Relaxed structures from a DFT study of interstitial Mo in GaAl7N8 (Cm)

They can include metastable forms and reference structures, such as a clean host or a free molecule. Learned potentials proposed many of the starting structures, and made any amorphous part.

A periodic cell (Al56Ga8MoN64, charge +5, atomic moments summing to 0.9 μB), relaxed in r2SCAN:
129
Lattice="-10.0192 -6.2314 0.0014 10.0192 -6.2314 -0.0014 -0.0004 -6.2314 10.7936" pbc="T T T"
Ga -0.028 -12.443 0.013
Ga 4.97 -9.357 0.026
Ga -5.012 -9.327 0.036
Al -0.009 -9.344 0.015
N -6.936 -6.225 0.002
Al -5.04 -6.224 0.013
Ga 0.006 -6.234 0.035
N 3.193 -6.233 0.12
Al -0.009 -3.085 0.098
Al 5.11 -6.231 0.163
Al -2.482 -10.879 0.924
N 0.602 -10.864 0.927
Al 2.494 -10.907 0.913
Al -7.512 -7.771 0.913
Al -2.503 -7.789 0.912
N 0.62 -7.812 0.91
Al 2.505 -7.798 0.929
N 5.657 -7.796 0.939
Al 7.535 -7.802 0.924
N -4.396 -7.739 0.919
N -4.399 -4.708 0.914
Al -2.512 -4.68 0.906
Al 2.518 -4.667 0.924
N 5.654 -4.665 0.948
N 0.626 -4.64 0.91
N 0.614 -1.563 0.932
Al 0.008 -14.007 2.703
Al -5.012 -10.895 2.712
N -1.89 -10.903 2.709
Al -0.003 -10.893 2.697
N 3.117 -10.909 2.719
N -6.913 -7.777 2.723
Al -5.01 -7.793 2.685
N -1.888 -7.793 2.695
Al 0.004 -7.786 2.702
N 3.113 -7.786 2.697
Al 5.006 -7.786 2.693
N 8.143 -7.783 2.698
Al -5.004 -4.666 2.686
N -1.887 -4.671 2.687
Al 0.005 -4.678 2.706
N 3.11 -4.681 2.695
N -4.382 -6.231 3.538
Al -2.519 -12.465 3.56
N 0.597 -12.449 3.601
Al 2.483 -12.449 3.593
Al -7.503 -9.368 3.556
N 0.637 -9.35 3.57
N -4.404 -9.34 3.587
Al -2.504 -9.345 3.572
Al 2.527 -9.335 3.572
N 5.647 -9.338 3.55
Al 7.537 -9.341 3.556
Al -2.473 -6.232 3.567
N 0.584 -6.23 3.6
Al 2.491 -6.234 3.585
N 5.615 -6.23 3.554
N 0.619 -3.101 3.573
Al -0.102 -12.492 5.298
N -6.885 -9.455 5.341
N 3.192 -9.242 5.337
Al 5.109 -9.182 5.291
Ga -4.924 -6.344 5.327
N -1.943 -12.476 5.379
Al -4.987 -9.405 5.352
N -1.945 -9.369 5.396
Ga 0.003 -9.331 5.367
N 8.04 -9.33 5.398
N -1.95 -6.227 5.399
Al -0.02 -6.223 5.383
N 3.022 -6.241 5.392
Ga 4.962 -6.218 5.375
Ga -0.021 -3.131 5.38
N 3.013 -12.476 5.501
Al 2.615 -14.217 6.197
Al -2.579 -10.924 6.21
Al 3.396 -10.791 6.192
Al -2.535 -14.003 6.301
Al -7.544 -10.948 6.306
N -4.426 -10.886 6.324
Al 7.483 -10.9 6.27
N 5.437 -10.848 6.276
N -4.394 -7.87 6.298
Al -2.489 -7.808 6.284
N 0.584 -7.765 6.329
Al 2.486 -7.779 6.296
N 5.624 -7.77 6.335
N 0.573 -4.689 6.33
N 0.703 -13.878 6.374
N 0.499 -11.01 6.406
Al 1.679 -12.28 7.22
N 3.077 -13.979 8.034
N 3.096 -10.972 8.044
Al -4.985 -7.871 8.041
Al -0.086 -14.088 8.113
Al -5.042 -13.998 8.094
N -1.936 -14.018 8.09
N -6.945 -10.887 8.092
Al -5.053 -10.918 8.096
N -2.065 -10.906 8.097
Al 5.153 -10.856 8.139
N 8.006 -10.917 8.085
Al 9.962 -10.901 8.099
N -1.948 -7.792 8.106
N 3.083 -7.796 8.087
Al -0.042 -7.69 8.085
Mo -0.206 -10.752 8.199
N 0.591 -12.417 8.838
Al -2.514 -15.569 9.019
N 0.552 -15.574 8.99
Al 2.45 -15.588 8.999
Al -7.527 -12.45 9.004
N -4.464 -12.461 9.001
Al -2.606 -12.537 9.032
N 5.428 -12.49 9.021
Al 7.468 -12.471 9.012
N -4.446 -9.359 8.968
N 0.619 -9.268 9.034
Al 2.552 -9.328 8.997
N 5.609 -9.312 8.974
N 0.586 -6.199 8.964
Al 3.267 -12.496 9.141
Al -2.6 -9.28 9.056
N -1.907 -15.568 10.791
N 3.029 -15.568 10.781
N -1.939 -12.46 10.767
N 8.019 -12.462 10.789
N -1.895 -9.358 10.782
N 3.051 -9.352 10.786

A periodic cell (Al28Ga4MoN32, charge +4, atomic moments summing to 1.7 μB), relaxed in r2SCAN:
65
Lattice="-5.0094 -6.2314 -5.3961 5.0094 -6.2314 5.3961 -5.0098 -6.2314 5.3975" pbc="T T T"
Al -5.093 -7.753 -2.666
N -4.354 -9.399 -1.872
N -4.384 -6.269 -1.839
Al -2.509 -6.242 -1.813
Al -2.316 -9.338 -1.546
Al -4.866 -6.418 -0.072
Al -0.21 -3.102 -0.142
N -1.957 -12.477 0.016
Ga -0.025 -12.457 0.014
N -6.863 -12.373 -0.032
Al -4.964 -12.436 0.019
N -6.957 -9.353 0.002
N -2.024 -6.268 0.018
Ga -0.065 -6.295 0
N -2.053 -3.124 -0.006
Ga -5.024 -9.398 0.065
Al 0.062 -9.36 0.095
N -1.831 -9.372 0.165
N -4.367 -10.951 0.946
Al -7.506 -10.886 0.924
N -4.348 -7.843 0.945
Al -2.571 -4.7 0.899
N 0.645 -1.682 0.929
Al -2.487 -10.938 0.986
N 0.63 -10.921 0.954
Al -2.481 -7.825 1.001
N 0.625 -7.797 0.956
N 0.352 -4.607 0.962
N -6.939 -14.096 2.696
Al -4.998 -14.034 2.737
N -1.935 -14.047 2.699
N -6.901 -10.935 2.707
Al -5.01 -10.932 2.71
Al -0.015 -10.934 2.72
Al -5.021 -7.818 2.698
Al -0.011 -7.809 2.721
N -2.047 -4.687 2.711
N -1.905 -10.935 2.772
N -1.903 -7.813 2.782
Al -0.209 -4.812 2.827
N 0.605 -9.371 3.541
Al 2.486 -9.366 3.546
Al -2.549 -15.567 3.627
N -4.413 -12.479 3.604
Al -2.512 -12.489 3.626
N -4.44 -9.369 3.6
Al -2.545 -9.383 3.616
N -4.41 -6.282 3.599
Al -2.537 -6.267 3.619
N 0.589 -6.26 3.62
Al 2.483 -6.271 3.604
N -4.45 -15.572 3.661
N -1.776 -12.597 5.348
Ga 0.118 -9.264 5.348
N -1.948 -9.369 5.479
Al -1.52 -11.073 6.229
Al -2.352 -7.604 6.244
Al -2.492 -14.026 6.315
N 0.436 -10.983 6.321
Al 2.464 -7.782 6.32
N 0.571 -7.742 6.352
Mo -3.383 -9.639 7.075
N -1.9 -14.026 8.102
N -1.879 -10.887 8.105
Al 0.104 -10.92 8.226

A periodic cell (Al28Ga4MoN32, charge +2, atomic moments summing to 1.7 μB), relaxed in r2SCAN:
65
Lattice="-5.0094 -6.2314 -5.3961 5.0094 -6.2314 5.3961 -5.0098 -6.2314 5.3975" pbc="T T T"
Al -4.901 -8.037 -2.601
N -4.481 -6.248 -1.898
N -4.338 -9.499 -1.773
Al -2.456 -9.41 -1.807
Al -2.537 -6.247 -1.832
Al -2.456 -3.086 -1.808
Ga -5.075 -9.361 0.002
N -1.919 -9.363 -0.017
N -7.003 -9.342 -0.042
Al -0.022 -9.346 -0.017
N -1.994 -6.249 -0.04
Ga -0.041 -6.25 -0.016
Al -0.021 -3.151 -0.017
N -1.918 -3.133 -0.018
Al -2.679 -10.828 0.84
Al -7.475 -10.869 0.916
N -4.528 -10.942 0.933
N -4.414 -7.777 0.854
Al -2.522 -7.807 0.858
N 0.597 -7.827 0.892
Al -2.521 -4.69 0.857
N 0.597 -4.67 0.891
N 0.636 -10.818 0.958
N 0.636 -1.679 0.958
Mo -0.823 -12.481 1.562
Al -5.023 -7.818 2.625
N -1.886 -7.838 2.642
N -1.886 -4.657 2.642
N -1.899 -14.063 2.66
N -6.95 -14.047 2.71
Al -5.055 -14.039 2.72
N -6.949 -10.911 2.709
Al -5.055 -10.919 2.72
N -1.898 -10.897 2.658
Al -0.001 -7.775 2.661
Al -0.001 -4.72 2.661
Al 0.109 -10.691 2.795
N -4.285 -6.248 3.342
N -4.42 -12.479 3.544
Al -2.384 -6.247 3.451
N -4.442 -15.609 3.575
Al -2.544 -15.614 3.56
Al -2.553 -12.48 3.622
N -4.441 -9.349 3.575
Al -2.543 -9.346 3.559
N 0.671 -9.228 3.623
N 0.541 -6.248 3.579
Al 2.464 -6.248 3.571
Ga -4.386 -6.25 5.144
N -1.921 -12.479 5.372
Al -0.03 -12.48 5.357
N -1.993 -9.385 5.353
Ga -0.065 -9.365 5.397
N -2.027 -6.248 5.356
Al -0.03 -6.248 5.377
N 2.803 -6.248 5.407
N 0.595 -10.95 6.249
Al 2.332 -7.899 6.236
Al -2.528 -14.019 6.278
Al -2.528 -10.94 6.278
Al -2.465 -7.859 6.313
N 0.482 -7.786 6.33
Al -0.013 -10.909 8.021
N -1.899 -14.011 8.066
N -1.899 -10.948 8.067

A periodic cell (Al56Ga8MoN64), relaxed in r2SCAN:
129
Lattice="-10.0192 -6.2314 0.0014 10.0192 -6.2314 -0.0014 -0.0004 -6.2314 10.7936" pbc="T T T"
Ga -5.008 -9.347 0.007
N -1.897 -9.347 0.012
Al 0.01 -9.347 0.008
N 3.066 -9.347 0
N -6.907 -6.233 0.009
Al -4.997 -6.234 0.006
N -1.963 -6.239 0.002
N 3.112 -6.23 0.007
Al 5.023 -6.228 0.004
N 8.056 -6.223 0.001
Al -2.498 -10.901 0.922
N 0.626 -10.868 0.933
Al 2.525 -10.905 0.913
Al -7.514 -7.782 0.909
N -4.398 -7.759 0.936
Al -2.498 -7.792 0.922
N 0.626 -7.826 0.933
Al 2.525 -7.789 0.913
N 5.628 -7.755 0.923
Al 7.505 -7.799 0.912
N -4.392 -4.707 0.924
Al -2.515 -4.663 0.913
N 0.604 -4.658 0.92
Al 2.505 -4.681 0.908
N 5.622 -4.703 0.934
N 0.604 -1.573 0.92
Mo -0.875 -3.115 1.803
Al -5.016 -10.901 2.71
N -1.887 -10.871 2.715
Al 0.012 -10.862 2.71
N 3.153 -10.897 2.699
N -6.925 -7.782 2.711
Al -5.016 -7.793 2.71
N -1.887 -7.823 2.714
Al 0.012 -7.833 2.71
N 3.153 -7.798 2.699
Al 5.048 -7.788 2.707
Al -4.971 -4.675 2.708
N 3.095 -4.682 2.71
Al 0.103 -13.802 2.831
N 8.177 -7.626 2.802
Al 0.103 -4.892 2.831
N -1.843 -4.837 2.803
Al -2.498 -12.402 3.636
Al 2.57 -12.426 3.619
Al -7.509 -9.348 3.608
N -4.425 -9.347 3.607
Al -2.517 -9.347 3.605
N 0.66 -9.348 3.573
Al 2.554 -9.348 3.604
N 5.618 -9.347 3.607
Al 7.502 -9.347 3.59
N -4.395 -6.25 3.577
Al -2.498 -6.292 3.635
Al 2.57 -6.269 3.62
N 5.624 -6.213 3.576
N 0.607 -3.116 3.58
N 0.688 -12.334 3.675
N 0.688 -6.361 3.675
Ga -4.995 -12.458 5.419
N 3.081 -12.464 5.419
N -1.889 -12.439 5.425
Al 0.014 -12.437 5.435
N -6.919 -9.347 5.405
Al -5.011 -9.347 5.406
N -1.945 -9.347 5.398
Ga 0.014 -9.347 5.399
N 3.136 -9.348 5.407
Al 5.043 -9.347 5.409
N 8.061 -9.347 5.406
Ga 10 -9.347 5.416
N -1.888 -6.256 5.425
Al 0.014 -6.258 5.435
Ga -4.995 -6.235 5.419
N 3.081 -6.231 5.419
Al -2.482 -14.01 6.306
N 0.618 -13.981 6.328
Al 2.511 -14.022 6.312
Al -7.508 -10.904 6.313
N -4.39 -10.863 6.329
Al -2.499 -10.9 6.307
N 0.646 -10.929 6.321
Al 2.535 -10.9 6.31
N 5.648 -10.876 6.326
Al 7.538 -10.915 6.304
N -4.39 -7.83 6.328
Al -2.499 -7.794 6.307
N 0.646 -7.766 6.321
Al 2.535 -7.795 6.31
N 5.647 -7.818 6.326
N 0.618 -4.713 6.328
Al -4.975 -14.014 8.103
N -1.89 -14.015 8.107
Al 0.008 -14.019 8.107
N 3.113 -14.026 8.104
Al -10.011 -10.907 8.108
N -6.906 -10.901 8.105
Al -5.009 -10.903 8.102
N -1.881 -10.916 8.075
Al 0.014 -10.922 8.067
N 3.152 -10.916 8.096
Al 5.044 -10.912 8.102
N 8.13 -10.91 8.105
Al -5.008 -7.791 8.101
N -1.881 -7.779 8.075
Al 0.014 -7.773 8.067
N 3.152 -7.78 8.096
N -4.39 -9.347 8.944
Al -2.495 -9.347 8.932
N 0.693 -9.348 8.852
Al -2.474 -15.579 9.003
N 0.598 -15.579 9.001
Al 2.502 -15.579 8.997
Al -7.487 -12.464 8.999
N -4.406 -12.454 9
Al -2.502 -12.452 8.994
N 0.635 -12.46 8.957
Al 2.533 -12.462 8.998
N 5.613 -12.471 8.999
Al 7.518 -12.473 8.993
Al 2.575 -9.348 8.953
N 5.645 -9.347 8.966
N 0.635 -6.234 8.957
Al 0.112 -9.347 10.549
N -1.843 -9.347 10.61
Ga -0.02 -12.478 10.79
Ga 10 -12.448 10.789
Ga -4.995 -9.347 10.788
N 3.042 -9.347 10.788

A periodic cell (Al28Ga4MoN32, charge -1, atomic moments summing to 0.6 μB), relaxed in r2SCAN:
65
Lattice="-5.0094 -6.2314 -5.3961 5.0094 -6.2314 5.3961 -5.0098 -6.2314 5.3975" pbc="T T T"
Al -5.017 -7.776 -2.627
N -4.384 -9.323 -1.752
Al -2.513 -9.325 -1.725
N -4.433 -6.213 -1.737
Al -2.546 -6.191 -1.722
N -6.925 -12.411 0.031
Al -5.011 -12.44 0.018
N -2.18 -12.441 0.045
Ga -5.072 -9.352 0.031
Al -0.037 -9.375 0.005
N -7.013 -9.327 0.025
Ga -0.048 -6.222 0.018
N -1.961 -3.076 0.016
Al -0.071 -3.084 0.05
N -1.949 -9.326 0.068
N -2.003 -6.193 0.07
Al -7.57 -10.891 0.93
Al -2.577 -10.882 0.932
N -4.466 -7.774 0.889
N 0.573 -7.815 0.914
Al -2.572 -4.617 0.935
N 0.59 -4.649 0.887
N -4.463 -10.926 0.956
N 0.593 -10.836 0.978
Al -2.581 -7.762 0.955
N 0.755 -1.783 1.168
N -1.78 -4.474 2.643
N -1.914 -13.987 2.73
N -1.871 -10.968 2.684
N -6.958 -10.897 2.737
Al -5.067 -10.91 2.719
Al 0.019 -10.917 2.717
N -1.894 -7.825 2.729
Al -0.004 -7.799 2.691
Al -5.075 -7.716 2.671
Al 0.078 -4.577 2.673
Al -4.974 -13.993 2.765
N -6.84 -13.978 2.888
N -4.045 -6.137 3.022
Al -2.242 -6.029 3.433
Al -2.492 -9.493 3.52
N -4.436 -9.416 3.545
N -4.401 -15.532 3.615
Al -2.52 -15.524 3.617
Al -2.509 -12.46 3.624
N -4.395 -12.433 3.587
N 0.609 -9.327 3.564
Al 2.502 -9.31 3.609
N 0.512 -6.201 3.577
Al 2.449 -6.182 3.606
Mo -3.534 -7.627 4.536
N -1.932 -12.434 5.418
Al -0.025 -12.422 5.449
N -2.003 -9.303 5.387
Ga -0.043 -9.301 5.381
Al -2.55 -13.991 6.302
Al -2.55 -10.87 6.291
N 0.545 -10.844 6.301
Al 2.458 -7.772 6.339
N 0.547 -7.74 6.354
Al -2.397 -7.783 6.565
N -1.962 -13.968 8.097
Al -0.038 -10.871 8.148
N -1.984 -10.849 8.083
Ga -0.215 -12.227 10.549

A periodic cell (Al56Ga8MoN64, charge +1, atomic moments summing to 0.8 μB), relaxed in r2SCAN:
129
Lattice="-10.0192 -6.2314 0.0014 10.0192 -6.2314 -0.0014 -0.0004 -6.2314 10.7936" pbc="T T T"
Al -0.004 -9.378 0.001
N -6.905 -6.232 0.003
Al 5.007 -6.231 0.002
N 8.059 -6.232 -0.001
Al -0.004 -3.085 -0.001
Al -2.511 -10.914 0.91
N 0.619 -10.887 0.929
Al 2.517 -10.917 0.91
Al -2.564 -7.851 0.858
Al -7.502 -7.778 0.911
N -4.425 -7.772 0.932
Al 2.525 -7.807 0.92
N 5.609 -7.752 0.928
Al 7.508 -7.78 0.909
N -4.425 -4.691 0.931
Al 2.525 -4.656 0.92
N 5.61 -4.71 0.928
Al -2.564 -4.612 0.858
N 0.619 -1.577 0.929
N 0.632 -7.895 0.96
N 0.632 -4.567 0.959
Mo -0.812 -6.229 1.732
Al 0.005 -13.98 2.702
Al -5.008 -10.909 2.711
N -1.895 -10.913 2.702
Al 0.005 -10.947 2.703
N 3.131 -10.921 2.702
Al 5.02 -10.903 2.71
N -1.894 -7.86 2.738
N -6.888 -7.774 2.703
Al -5 -7.79 2.712
N 3.104 -7.795 2.716
Al 5.011 -7.785 2.709
N 8.124 -7.782 2.701
N 3.104 -4.669 2.716
N -1.895 -4.603 2.738
Al 0.13 -8.005 2.819
Al 0.13 -4.459 2.818
Al -2.492 -12.463 3.603
N 0.606 -12.463 3.607
Al 2.507 -12.463 3.599
N 0.696 -9.477 3.642
N -4.421 -9.355 3.609
Al -2.523 -9.38 3.61
Al 2.582 -9.383 3.625
Al -7.437 -9.312 3.626
N 5.598 -9.339 3.608
Al 7.496 -9.314 3.608
N -4.386 -6.231 3.57
N 0.579 -6.232 3.593
Al 2.507 -6.232 3.599
N 5.631 -6.231 3.565
N 0.696 -2.987 3.642
Al -2.524 -6.231 3.666
Ga -0.006 -15.561 5.437
N -1.895 -12.463 5.397
Al 0.014 -12.463 5.398
N 3.063 -12.463 5.4
Ga 5.01 -12.462 5.412
Al -4.99 -9.351 5.414
N -1.953 -9.356 5.404
Ga -0.006 -9.365 5.437
N -6.888 -9.348 5.419
N 3.132 -9.346 5.418
Al 5.029 -9.342 5.413
N 8.066 -9.338 5.402
N -1.897 -6.231 5.423
Al -0.001 -6.231 5.413
N 3.043 -6.231 5.397
Ga 5.001 -6.231 5.4
Al -2.504 -14.009 6.302
N 0.634 -13.984 6.314
Al 2.525 -14.026 6.303
Al -7.507 -10.9 6.311
N -4.392 -10.88 6.326
Al -2.504 -10.916 6.302
N 0.634 -10.942 6.314
Al 2.525 -10.899 6.303
N 5.64 -10.871 6.322
Al 7.527 -10.901 6.311
N -4.38 -7.822 6.322
Al -2.493 -7.792 6.312
N 0.616 -7.758 6.322
Al 2.512 -7.794 6.309
N 5.627 -7.813 6.324
N 0.616 -4.704 6.321
N -1.888 -14.017 8.087
Al 0 -14.048 8.055
N 3.143 -14.041 8.089
Al -10.015 -10.91 8.104
N -6.913 -10.9 8.102
Al -5.016 -10.903 8.098
N -1.888 -10.91 8.087
Al 0 -10.879 8.055
N 3.142 -10.885 8.089
Al 5.035 -10.892 8.097
N 8.124 -10.91 8.101
Al -4.984 -7.802 8.098
N -1.895 -7.785 8.102
Al 0.005 -7.784 8.103
N 3.107 -7.795 8.101
Al 5.003 -7.791 8.096
N 0.713 -12.463 8.79
Al 2.615 -12.463 8.94
Al -2.483 -15.577 8.987
N 0.592 -15.573 8.994
Al 2.499 -15.579 8.989
Al -7.493 -12.463 8.999
N -4.438 -12.463 8.979
Al -2.542 -12.463 8.956
N 5.596 -12.463 8.997
Al 7.507 -12.463 8.993
N -4.376 -9.355 8.96
N 0.591 -9.353 8.993
Al -2.483 -9.349 8.987
Al 2.499 -9.347 8.989
N 5.643 -9.339 8.96
N 0.627 -6.231 8.959
Ga 0.259 -12.463 10.532
N -2.103 -12.463 10.733
N -1.906 -15.605 10.787
N 3.048 -15.583 10.791
Ga 4.995 -15.57 10.786
Al -4.994 -12.463 10.791
N 3.072 -12.463 10.79
Ga 4.994 -9.355 10.786
N -1.906 -9.321 10.787
N 3.047 -9.344 10.791
Ga -0.006 -6.232 10.79

A periodic cell (Al28Ga4MoN32, charge +1, atomic moments summing to 0.9 μB), relaxed in r2SCAN:
65
Lattice="-5.0094 -6.2314 -5.3961 5.0094 -6.2314 5.3961 -5.0098 -6.2314 5.3975" pbc="T T T"
Al -5.15 -7.727 -2.67
Al -7.485 -9.346 -1.812
N -4.827 -9.347 -1.835
N -4.42 -6.234 -1.809
Al -2.521 -6.231 -1.811
Al -2.501 -3.115 -1.809
Al -1.678 -9.346 -1.674
N -6.863 -12.357 -0.063
Al -4.965 -12.415 -0.021
N -1.972 -12.44 -0.01
Ga -0.032 -12.434 -0.005
N -7.045 -9.346 0.014
Ga -5.053 -9.347 0.014
Al -4.965 -6.278 -0.021
N -1.972 -6.252 -0.01
Ga -0.032 -6.259 -0.005
N -1.919 -3.115 -0.01
Al -0.03 -3.115 -0.032
N -1.782 -9.346 0.131
Al -7.504 -10.891 0.928
N -4.385 -10.915 0.935
Al -2.498 -10.892 0.928
N -4.385 -7.778 0.935
Al -2.498 -7.8 0.928
Al -2.522 -4.678 0.857
N 0.584 -4.684 0.911
N 0.584 -1.547 0.911
N 0.64 -10.909 0.961
N 0.64 -7.784 0.961
Mo 1.707 -3.115 2.029
Al -4.92 -13.933 2.647
N -2.03 -13.993 2.659
N -6.814 -13.934 2.672
N -6.909 -10.902 2.711
Al -5.016 -10.888 2.707
N -1.899 -10.895 2.723
Al -0.004 -10.906 2.723
Al -5.016 -7.805 2.707
N -1.899 -7.798 2.723
Al -0.004 -7.787 2.723
N -2.03 -4.699 2.659
Al -0.141 -4.734 2.726
N -4.574 -15.578 3.611
N -4.386 -12.426 3.577
Al -2.515 -12.447 3.574
N -4.42 -9.346 3.598
Al -2.527 -9.346 3.604
N 0.612 -9.346 3.561
N -4.386 -6.267 3.577
Al -2.515 -6.245 3.574
N 0.589 -6.227 3.587
Al 2.488 -6.231 3.586
N -1.854 -12.567 5.333
N -1.991 -9.347 5.433
Ga -0.017 -9.347 5.386
Al -4.88 -15.578 5.535
Al -2.409 -11.094 6.204
Al -2.409 -7.599 6.204
Al -2.495 -14.034 6.324
N 0.604 -10.949 6.265
Al 2.487 -7.783 6.253
N 0.604 -7.744 6.265
Al 0.09 -10.992 8.043
N -1.899 -14.022 8.107
N -1.804 -10.991 8.068

A periodic cell (Al28Ga4MoN32, charge +3, atomic moments summing to 2.6 μB), relaxed in r2SCAN:
65
Lattice="-5.0094 -6.2314 -5.3961 5.0094 -6.2314 5.3961 -5.0098 -6.2314 5.3975" pbc="T T T"
Al -5.079 -7.775 -2.67
N -4.372 -9.405 -1.836
N -4.386 -6.273 -1.839
Al -2.508 -6.249 -1.811
Al -2.342 -9.349 -1.53
Al -4.866 -6.413 -0.067
Al -0.2 -3.135 -0.098
N -1.967 -12.477 0.018
Ga -0.03 -12.472 0.018
N -6.861 -12.364 -0.035
Al -4.963 -12.432 0.012
N -6.966 -9.352 0.012
N -2.024 -6.272 0.012
Ga -0.033 -6.258 0.017
N -2.061 -3.116 -0.013
Ga -5.029 -9.397 0.055
Al 0.061 -9.357 0.09
N -1.831 -9.373 0.173
Al -7.511 -10.886 0.926
N -4.37 -10.949 0.95
N 0.625 -10.922 0.948
Al -2.549 -4.698 0.9
N 0.636 -1.665 0.916
Al -2.492 -10.94 0.986
N -4.353 -7.843 0.953
Al -2.482 -7.818 0.996
N 0.625 -7.804 0.953
N 0.29 -4.622 0.961
N -6.937 -14.098 2.693
N -1.929 -14.051 2.699
Al -5.002 -14.037 2.737
N -6.902 -10.937 2.707
Al -5.009 -10.937 2.716
Al -0.012 -10.937 2.716
Al -5.021 -7.824 2.71
Al -0.01 -7.803 2.715
N -2.061 -4.685 2.721
N -1.903 -10.939 2.767
N -1.904 -7.81 2.775
Al -0.204 -4.785 2.779
N 0.608 -9.371 3.531
Al -2.547 -15.57 3.631
N -4.407 -12.487 3.595
Al -2.509 -12.494 3.622
N -4.447 -9.377 3.611
Al -2.547 -9.384 3.613
Al 2.488 -9.365 3.55
N -4.407 -6.287 3.602
Al -2.535 -6.262 3.615
N 0.58 -6.251 3.612
Al 2.477 -6.269 3.603
N -4.445 -15.572 3.659
N -1.778 -12.597 5.348
Ga 0.112 -9.265 5.342
N -1.916 -9.349 5.426
Al -1.551 -11.062 6.229
Al -2.358 -7.603 6.221
Al -2.497 -14.027 6.318
N 0.432 -10.984 6.318
Al 2.464 -7.785 6.319
N 0.574 -7.739 6.35
Mo -3.298 -9.604 7.097
N -1.901 -14.028 8.102
N -1.853 -10.91 8.14
Al 0.103 -10.924 8.225

A periodic cell (Al28Ga4MoN32, charge +3, atomic moments summing to 2.6 μB), relaxed in r2SCAN:
65
Lattice="-5.0094 -6.2314 -5.3961 5.0094 -6.2314 5.3961 -5.0098 -6.2314 5.3975" pbc="T T T"
Al -5.014 -7.751 -2.665
Al -2.453 -9.3 -1.762
Al -2.53 -6.261 -1.793
N -4.426 -6.219 -1.763
N -4.338 -9.225 -1.746
Al -2.376 -3.273 -1.688
N -6.951 -12.474 0.043
Al -5.051 -12.482 0.029
N -7.002 -9.382 0.007
Ga -5.074 -9.36 0.028
N -1.923 -9.353 0.034
Al -0.024 -9.366 0.036
N -1.982 -12.466 0.064
Ga -0.048 -12.462 0.094
N -1.954 -6.27 0.063
N -1.883 -3.134 0.082
Al 0 -3.112 0.054
Al -7.539 -10.927 0.95
N -4.413 -10.933 0.89
Al -2.522 -10.901 0.936
Al -2.715 -7.902 0.884
N 0.634 -7.798 0.928
Al -2.597 -4.622 0.921
N 0.599 -10.866 0.964
N -4.564 -7.756 0.955
N 0.568 -4.703 0.976
N 0.606 -1.598 0.964
Mo -0.822 -6.442 1.923
N -1.894 -14.056 2.72
N -6.891 -14.011 2.727
Al -5.009 -14.05 2.664
N -6.876 -10.97 2.724
Al -5.003 -10.908 2.652
N -1.898 -10.871 2.716
Al -0.006 -10.898 2.733
N -2.171 -7.764 2.712
Al 0.912 -7.925 2.812
Al -5.077 -7.796 2.754
N -1.886 -4.729 2.751
Al 0.142 -4.47 2.832
N -4.315 -12.473 3.414
N -4.437 -15.578 3.622
Al -2.544 -15.581 3.617
Al -2.43 -12.458 3.553
N -4.495 -9.367 3.626
Al -2.561 -9.356 3.617
N -4.549 -6.222 3.62
N 0.614 -6.21 3.604
N 0.731 -9.47 3.665
Al -2.697 -6.247 3.749
Al 2.582 -6.139 3.677
Ga -4.849 -12.435 5.136
N -1.94 -12.438 5.385
Al -0.037 -12.437 5.409
N -2.002 -9.35 5.41
Ga -0.054 -9.356 5.415
Al -2.426 -14.015 6.22
Al -2.507 -10.905 6.318
Al -2.518 -7.795 6.344
N 0.596 -7.78 6.294
Al 2.485 -7.802 6.331
N 0.563 -10.94 6.365
N -2.093 -14.043 8.142
N -1.944 -10.87 8.114
Al -0.051 -10.885 8.13

A periodic cell (Al28Ga4MoN32, charge +5, atomic moments summing to 0.9 μB), relaxed in r2SCAN:
65
Lattice="-5.0094 -6.2314 -5.3961 5.0094 -6.2314 5.3961 -5.0098 -6.2314 5.3975" pbc="T T T"
Al -4.922 -7.867 -2.747
Al -7.346 -9.535 -1.859
N -4.443 -9.367 -1.822
Al -2.559 -9.362 -1.803
N -4.6 -6.189 -1.822
Al -2.595 -6.203 -1.85
Al -2.478 -3.091 -1.734
N -1.975 -12.442 0.045
Ga -0.041 -12.443 -0.012
Ga -5.008 -9.352 0.011
Al -0.102 -9.398 0.012
N -7.001 -9.293 -0.028
N -1.952 -9.33 -0.026
N -2.131 -6.226 -0.024
Al -0.025 -3.097 -0.005
Al -4.9 -6.23 0.097
N -1.924 -3.106 0.058
Ga -0.291 -6.075 0.22
N 0.636 -10.846 0.847
N 0.668 -7.761 0.799
Al -7.518 -10.915 0.868
N -4.427 -10.933 0.93
Al -2.535 -10.889 0.907
Al -2.568 -7.823 0.917
Al -2.588 -4.628 0.901
N 0.601 -4.615 0.926
N 0.563 -1.57 0.888
N -4.458 -7.777 0.964
Al -5.268 -14.114 2.464
Al -5.094 -10.805 2.647
N -1.792 -10.78 2.627
Al 0.118 -10.721 2.591
N -1.868 -4.758 2.63
N -7.073 -14.011 2.665
N -6.977 -10.885 2.696
N -1.887 -7.79 2.662
Al 0.001 -7.747 2.728
Al 0.027 -4.693 2.707
N -1.948 -14.008 2.797
Al -4.968 -7.772 2.778
Al -1.533 -12.297 3.507
N 0.668 -9.27 3.54
N -4.364 -15.44 3.601
N -4.596 -12.485 3.559
N -4.419 -9.366 3.606
Al -2.516 -9.339 3.573
Al -2.488 -6.261 3.582
N -4.373 -6.191 3.57
N 0.611 -6.216 3.581
Al 2.499 -6.199 3.647
Mo -3.494 -13.649 4.314
Ga -0.045 -9.326 5.331
N -1.943 -12.531 5.358
N -1.978 -9.352 5.369
N -1.91 -6.221 5.373
Al -0.014 -6.211 5.367
Al -2.574 -7.773 6.215
Al -2.527 -10.876 6.3
N 0.552 -10.884 6.324
Al 2.456 -7.768 6.29
N 0.576 -7.749 6.271
Al -2.287 -14.068 6.516
N -1.903 -10.886 8.096
Al -0.023 -10.927 8.092
N -1.844 -13.994 8.234
